Relaxed structures from a DFT study of the etch step (*Si)2(*SiH)Si(NH2) + HBr(g) → (*Si)2SiBr(NH2) + *SiH2 (HBr breaking the Si-Si dimer bond) on Si(100)-(2×1), with one NH2 and one H on each dimer, and every NH2 on the same side of the row

They can include metastable forms, forms that only their symmetry keeps from distorting, and reference structures, such as a clean host or a free molecule. Many lattices were held, and may come from another functional. Learned potentials proposed many of the starting structures, and made any amorphous part.

A slab (1 Br, 29 H, 4 N and 56 Si atoms), relaxed in r2SCAN+rVV10 with the first 32 atoms held:
90
Lattice="10.8715 0 0 0 10.8715 0 0 0 27.5" pbc="T T F"
H 0.806 0.806 6.005
H 6.239 0.804 6
H 1.912 1.912 6.005
H 7.35 1.914 6
H 3.524 3.524 6.005
H 8.957 3.522 6
H 4.63 4.63 6.005
H 10.068 4.632 6
H 0.804 6.239 6
H 6.242 6.242 6.005
H 7.348 7.348 6.005
H 1.914 7.35 6
H 3.522 8.957 6
H 8.959 8.959 6.005
H 4.632 10.068 6
H 10.066 10.066 6.005
Si 0 0 6.928
Si 5.436 0 6.928
Si 2.718 2.718 6.928
Si 8.154 2.718 6.928
Si 0 5.436 6.928
Si 5.436 5.436 6.928
Si 2.718 8.154 6.928
Si 8.154 8.154 6.928
Si 4.077 1.359 8.287
Si 9.513 1.359 8.287
Si 1.359 4.077 8.287
Si 6.795 4.077 8.287
Si 4.077 6.795 8.287
Si 9.513 6.795 8.287
Si 1.359 9.513 8.287
Si 6.795 9.513 8.287
Si 8.129 0.025 9.642
Si 0.002 2.734 9.641
Si 5.458 2.695 9.646
Si 8.161 5.423 9.639
Si 2.692 5.461 9.647
Si 0.021 8.131 9.641
Si 5.421 8.151 9.64
Si 2.735 10.864 9.636
Si 4.075 4.079 10.925
Si 9.51 9.512 10.914
Si 1.394 1.383 10.955
Si 9.527 4.09 11.027
Si 6.771 6.764 10.962
Si 4.067 9.499 11.025
Si 6.793 1.361 11.082
Si 1.355 6.797 11.083
Si 0.013 0.003 12.219
Si 8.144 8.149 12.232
Si 2.768 2.748 12.309
Si 5.401 5.389 12.309
Si 8.194 2.751 12.423
Si 5.412 10.825 12.424
Si 10.847 5.437 12.461
Si 2.719 8.178 12.452
Si 9.595 1.304 13.672
Si 4.031 1.363 13.732
Si 1.384 4.007 13.734
Si 6.784 4.129 13.74
Si 4.154 6.787 13.729
Si 9.43 6.878 13.722
Si 6.865 9.453 13.704
Si 1.281 9.592 13.714
H 6.83 1.326 14.79
Si 2.199 0.507 14.939
Si 5.775 2.377 14.935
Si 10.33 8.701 14.907
Si 8.662 10.414 14.918
Si 0.466 2.215 14.97
Si 2.637 5.531 14.998
Si 7.652 5.95 14.957
Si 5.967 7.684 14.98
N 1.512 6.618 15.704
H 0.706 6.233 16.183
H 1.862 7.416 16.22
H 2.562 0.115 16.339
H 5.63 2.508 16.405
H 8.032 5.595 16.359
H 10.589 8.441 16.357
N 10.749 2.673 16.534
N 8.436 0.011 16.589
N 5.677 8.178 16.621
Br 3.701 4.498 16.742
H 7.716 0.707 16.755
H 5.197 9.055 16.773
H 10.14 1.994 16.98
H 0.544 3.04 17.202
H 8.294 10.113 17.234
H 5.335 7.479 17.27

A slab (1 Br, 29 H, 4 N and 56 Si atoms), relaxed in r2SCAN+rVV10 with the first 32 atoms held:
90
Lattice="10.8715 0 0 0 10.8715 0 0 0 27.5" pbc="T T F"
H 0.806 0.806 6.005
H 6.239 0.804 6
H 1.912 1.912 6.005
H 7.35 1.914 6
H 3.524 3.524 6.005
H 8.957 3.522 6
H 4.63 4.63 6.005
H 10.068 4.632 6
H 0.804 6.239 6
H 6.242 6.242 6.005
H 7.348 7.348 6.005
H 1.914 7.35 6
H 3.522 8.957 6
H 8.959 8.959 6.005
H 4.632 10.068 6
H 10.066 10.066 6.005
Si 0 0 6.928
Si 5.436 0 6.928
Si 2.718 2.718 6.928
Si 8.154 2.718 6.928
Si 0 5.436 6.928
Si 5.436 5.436 6.928
Si 2.718 8.154 6.928
Si 8.154 8.154 6.928
Si 4.077 1.359 8.287
Si 9.513 1.359 8.287
Si 1.359 4.077 8.287
Si 6.795 4.077 8.287
Si 4.077 6.795 8.287
Si 9.513 6.795 8.287
Si 1.359 9.513 8.287
Si 6.795 9.513 8.287
Si 8.131 0.024 9.641
Si 5.458 2.699 9.642
Si 10.847 2.741 9.642
Si 8.173 5.414 9.642
Si 2.695 5.46 9.642
Si 0.025 8.131 9.64
Si 5.412 8.176 9.643
Si 2.741 10.846 9.641
Si 1.358 1.356 10.911
Si 4.078 4.082 10.919
Si 6.79 6.793 10.919
Si 9.516 9.515 10.912
Si 6.794 1.361 11.076
Si 9.511 4.078 11.078
Si 1.362 6.798 11.079
Si 4.073 9.507 11.081
Si 2.723 2.71 12.222
Si 5.429 5.443 12.248
Si 8.16 8.151 12.224
Si 0.007 10.866 12.232
Si 8.157 2.714 12.477
Si 0.007 5.433 12.472
Si 2.726 8.14 12.489
Si 5.441 10.864 12.467
Si 9.597 1.287 13.716
Si 4.003 1.418 13.707
Si 1.438 3.995 13.705
Si 6.719 4.141 13.723
Si 9.454 6.874 13.714
Si 6.886 9.447 13.706
Si 1.293 9.582 13.721
Si 4.151 6.718 13.762
Si 2.202 0.516 14.923
Si 4.926 3.206 14.928
Si 7.643 5.955 14.903
Si 10.361 8.671 14.936
Si 0.488 2.241 14.956
Si 3.207 4.901 14.973
Si 5.958 7.687 14.965
Si 8.664 10.391 14.961
H 2.59 0.138 16.32
H 5.302 2.805 16.32
H 8.046 5.58 16.311
H 10.735 8.285 16.334
N 10.845 2.793 16.514
N 8.344 0.036 16.595
N 2.689 5.132 16.623
N 5.729 8.239 16.601
H 7.845 0.912 16.694
H 5.191 9.09 16.717
H 1.967 5.826 16.783
H 0.651 3.336 17.04
H 10.379 2.122 17.114
H 7.917 10.215 17.2
H 3.42 5.238 17.317
H 5.45 7.565 17.305
H 6.924 5.313 17.482
Br 6.005 5.133 18.587

A slab (1 Br, 29 H, 4 N and 56 Si atoms), relaxed in r2SCAN+rVV10 with the first 32 atoms held:
90
Lattice="10.8715 0 0 0 10.8715 0 0 0 27.5" pbc="T T F"
H 0.806 0.806 6.005
H 6.239 0.804 6
H 1.912 1.912 6.005
H 7.35 1.914 6
H 3.524 3.524 6.005
H 8.957 3.522 6
H 4.63 4.63 6.005
H 10.068 4.632 6
H 0.804 6.239 6
H 6.242 6.242 6.005
H 7.348 7.348 6.005
H 1.914 7.35 6
H 3.522 8.957 6
H 8.959 8.959 6.005
H 4.632 10.068 6
H 10.066 10.066 6.005
Si 0 0 6.928
Si 5.436 0 6.928
Si 2.718 2.718 6.928
Si 8.154 2.718 6.928
Si 0 5.436 6.928
Si 5.436 5.436 6.928
Si 2.718 8.154 6.928
Si 8.154 8.154 6.928
Si 4.077 1.359 8.287
Si 9.513 1.359 8.287
Si 1.359 4.077 8.287
Si 6.795 4.077 8.287
Si 4.077 6.795 8.287
Si 9.513 6.795 8.287
Si 1.359 9.513 8.287
Si 6.795 9.513 8.287
Si 8.13 0.023 9.641
Si 5.455 2.697 9.643
Si 10.849 2.742 9.641
Si 8.175 5.415 9.641
Si 2.695 5.459 9.643
Si 0.024 8.129 9.64
Si 5.412 8.177 9.642
Si 2.742 10.849 9.64
Si 1.361 1.359 10.913
Si 4.076 4.08 10.922
Si 6.795 6.797 10.917
Si 9.512 9.51 10.912
Si 6.791 1.358 11.076
Si 9.513 4.08 11.076
Si 1.361 6.797 11.08
Si 4.075 9.512 11.079
Si 2.721 2.711 12.236
Si 5.44 5.438 12.238
Si 8.158 8.153 12.233
Si 0.011 10.859 12.223
Si 8.161 2.712 12.467
Si 0.003 5.437 12.476
Si 2.724 8.15 12.483
Si 5.443 10.861 12.476
Si 9.597 1.278 13.694
Si 4.002 1.412 13.719
Si 1.431 4.001 13.718
Si 6.739 4.149 13.714
Si 4.168 6.735 13.734
Si 9.449 6.872 13.72
Si 6.882 9.443 13.725
Si 1.29 9.584 13.726
Si 2.192 0.521 14.935
Si 4.916 3.238 14.884
Si 3.2 4.962 14.942
Si 7.665 5.936 14.934
Si 10.364 8.665 14.941
Si 0.468 2.241 14.952
Si 5.976 7.657 14.977
Si 8.674 10.391 14.957
H 2.576 0.144 16.333
H 5.297 2.855 16.3
H 8.044 5.561 16.33
H 10.735 8.292 16.34
N 10.787 2.766 16.497
N 2.704 5.48 16.527
N 8.375 0.057 16.591
N 5.726 8.125 16.635
H 7.871 0.932 16.679
H 5.057 8.856 16.841
H 0.249 3.607 16.941
H 3.248 6.22 16.953
H 10.362 2.118 17.145
H 2.519 4.771 17.225
H 7.951 10.243 17.207
H 5.682 7.394 17.335
H 5.472 4.064 17.502
Br 5.658 4.881 18.675

A slab (1 Br, 29 H, 4 N and 56 Si atoms), relaxed in r2SCAN+rVV10 with the first 32 atoms held:
90
Lattice="10.8715 0 0 0 10.8715 0 0 0 27.5" pbc="T T F"
H 0.806 0.806 6.005
H 6.239 0.804 6
H 1.912 1.912 6.005
H 7.35 1.914 6
H 3.524 3.524 6.005
H 8.957 3.522 6
H 4.63 4.63 6.005
H 10.068 4.632 6
H 0.804 6.239 6
H 6.242 6.242 6.005
H 7.348 7.348 6.005
H 1.914 7.35 6
H 3.522 8.957 6
H 8.959 8.959 6.005
H 4.632 10.068 6
H 10.066 10.066 6.005
Si 0 0 6.928
Si 5.436 0 6.928
Si 2.718 2.718 6.928
Si 8.154 2.718 6.928
Si 0 5.436 6.928
Si 5.436 5.436 6.928
Si 2.718 8.154 6.928
Si 8.154 8.154 6.928
Si 4.077 1.359 8.287
Si 9.513 1.359 8.287
Si 1.359 4.077 8.287
Si 6.795 4.077 8.287
Si 4.077 6.795 8.287
Si 9.513 6.795 8.287
Si 1.359 9.513 8.287
Si 6.795 9.513 8.287
Si 8.131 0.024 9.641
Si 5.458 2.698 9.642
Si 10.847 2.742 9.642
Si 8.172 5.414 9.642
Si 2.695 5.459 9.642
Si 0.024 8.131 9.641
Si 5.412 8.177 9.643
Si 2.742 10.846 9.64
Si 1.358 1.355 10.91
Si 4.08 4.082 10.918
Si 6.791 6.794 10.92
Si 9.514 9.513 10.913
Si 6.794 1.36 11.077
Si 9.509 4.078 11.078
Si 1.364 6.798 11.078
Si 4.074 9.509 11.081
Si 2.725 2.709 12.221
Si 5.43 5.442 12.247
Si 8.159 8.152 12.227
Si 0.007 10.865 12.231
Si 8.156 2.713 12.478
Si 0.003 5.436 12.469
Si 2.729 8.142 12.487
Si 5.446 10.862 12.472
Si 9.596 1.284 13.716
Si 4.001 1.413 13.711
Si 1.431 3.992 13.695
Si 6.731 4.154 13.723
Si 9.446 6.868 13.715
Si 6.884 9.442 13.717
Si 1.292 9.579 13.719
Si 4.157 6.724 13.759
Si 2.198 0.513 14.924
Si 4.912 3.231 14.899
Si 7.662 5.942 14.937
Si 10.363 8.663 14.932
Si 0.486 2.239 14.955
Si 3.183 4.921 14.961
Si 5.974 7.664 14.973
Si 8.668 10.386 14.962
H 2.588 0.138 16.321
H 5.288 2.832 16.312
H 8.051 5.57 16.331
H 10.74 8.281 16.33
N 10.846 2.781 16.517
N 8.352 0.03 16.597
N 2.608 5.155 16.591
N 5.74 8.16 16.628
H 7.851 0.907 16.692
H 1.779 5.73 16.69
H 5.07 8.9 16.801
H 10.359 2.113 17.103
H 0.654 3.306 17.056
H 7.914 10.21 17.197
H 3.281 5.413 17.304
H 5.615 7.421 17.311
H 5.504 3.935 17.523
Br 5.66 4.861 18.623

A slab (1 Br, 29 H, 4 N and 56 Si atoms), relaxed in r2SCAN+rVV10 with the first 32 atoms held:
90
Lattice="10.8715 0 0 0 10.8715 0 0 0 27.5" pbc="T T F"
H 0.806 0.806 6.006
H 6.239 0.804 6
H 1.912 1.912 6.006
H 7.35 1.914 6
H 3.524 3.524 6.006
H 8.957 3.522 6
H 4.63 4.63 6.006
H 10.068 4.632 6
H 0.804 6.239 6
H 6.242 6.242 6.006
H 7.348 7.348 6.006
H 1.914 7.35 6
H 3.522 8.957 6
H 8.959 8.959 6.006
H 4.632 10.068 6
H 10.066 10.066 6.006
Si 0 0 6.928
Si 5.436 0 6.928
Si 2.718 2.718 6.928
Si 8.154 2.718 6.928
Si 0 5.436 6.928
Si 5.436 5.436 6.928
Si 2.718 8.154 6.928
Si 8.154 8.154 6.928
Si 4.077 1.359 8.287
Si 9.513 1.359 8.287
Si 1.359 4.077 8.287
Si 6.795 4.077 8.287
Si 4.077 6.795 8.287
Si 9.513 6.795 8.287
Si 1.359 9.513 8.287
Si 6.795 9.513 8.287
Si 8.129 0.025 9.643
Si 0.002 2.734 9.642
Si 5.458 2.695 9.646
Si 8.16 5.423 9.639
Si 2.692 5.461 9.648
Si 0.021 8.131 9.642
Si 5.421 8.152 9.641
Si 2.735 10.864 9.637
Si 4.075 4.078 10.926
Si 9.509 9.511 10.916
Si 1.395 1.383 10.956
Si 9.527 4.09 11.027
Si 6.77 6.764 10.963
Si 4.068 9.5 11.027
Si 6.793 1.361 11.083
Si 1.355 6.798 11.084
Si 0.013 0.003 12.22
Si 8.143 8.149 12.235
Si 2.767 2.748 12.311
Si 5.401 5.389 12.311
Si 8.195 2.751 12.423
Si 5.411 10.825 12.427
Si 10.846 5.437 12.462
Si 2.719 8.178 12.454
Si 9.594 1.303 13.674
Si 4.03 1.364 13.736
Si 1.382 4.006 13.734
Si 6.784 4.129 13.741
Si 4.154 6.787 13.731
Si 9.43 6.878 13.725
Si 6.865 9.452 13.707
Si 1.281 9.592 13.717
H 6.831 1.326 14.777
Si 2.197 0.507 14.942
Si 5.777 2.376 14.936
Si 10.329 8.701 14.911
Si 8.661 10.414 14.921
Si 0.464 2.215 14.972
Si 2.637 5.528 14.998
Si 7.651 5.949 14.96
Si 5.967 7.683 14.983
N 1.513 6.611 15.712
H 0.707 6.225 16.189
H 1.862 7.409 16.229
H 2.561 0.116 16.343
H 5.648 2.5 16.408
H 8.03 5.591 16.361
H 10.592 8.44 16.36
N 10.75 2.672 16.538
N 8.433 0.014 16.59
N 5.679 8.172 16.626
Br 3.704 4.484 16.734
H 7.713 0.71 16.754
H 5.193 9.046 16.782
H 10.139 1.995 16.983
H 0.55 3.03 17.206
H 8.29 10.118 17.237
H 5.344 7.469 17.274
